Relaxed crystal structures

Sr7Sn(BO3)6 (R-3), relaxed in r2SCAN:
{"group": "R-3", "cell": {"a": 12.474, "c": 9.245}, "sites": [["Sr", "3a", 0, 0, 0], ["Sr", "18f", 0.0349, 0.4643, 0.3068], ["Sn", "3b", 0, 0, 0.5], ["B", "18f", 0.0561, 0.1953, 0.2453], ["O", "18f", 0.0047, 0.2609, 0.191], ["O", "18f", 0.0294, 0.1559, 0.3903], ["O", "18f", 0.0363, 0.8644, 0.1684]]}

Sr7Sc6ZrO18 (R-3), relaxed in r2SCAN:
{"group": "R-3", "cell": {"a": 15.223, "c": 6.957}, "sites": [["Sr", "3a", 0, 0, 0], ["Sr", "18f", 0.2327, 0.1792, 0.3259], ["Zr", "3b", 0, 0, 0.5], ["Sc", "18f", 0.2359, 0.1995, 0.8379], ["O", "18f", 0.1266, 0.0815, 0.6755], ["O", "18f", 0.1536, 0.2348, 0.0021], ["O", "18f", 0.378, 0.2956, 0.9354]]}

Sr7Sc6TiO18 (R-3), relaxed in r2SCAN:
{"group": "R-3", "cell": {"a": 15.173, "c": 6.826}, "sites": [["Sr", "3a", 0, 0, 0], ["Sr", "18f", 0.2255, 0.1734, 0.3278], ["Ti", "3b", 0, 0, 0.5], ["Sc", "18f", 0.2355, 0.1991, 0.8361], ["O", "18f", 0.1185, 0.0834, 0.6692], ["O", "18f", 0.1559, 0.2331, 0.0148], ["O", "18f", 0.3784, 0.2917, 0.9319]]}

Sr7Al6ZrO18 (R-3), relaxed in r2SCAN:
{"group": "R-3", "cell": {"a": 14.344, "c": 6.643}, "sites": [["Sr", "3a", 0, 0, 0], ["Sr", "18f", 0.2375, 0.1896, 0.3288], ["Zr", "3b", 0, 0, 0.5], ["Al", "18f", 0.2303, 0.2026, 0.8565], ["O", "18f", 0.1315, 0.101, 0.6775], ["O", "18f", 0.1424, 0.2279, 1.0126], ["O", "18f", 0.3624, 0.2949, 0.98]]}
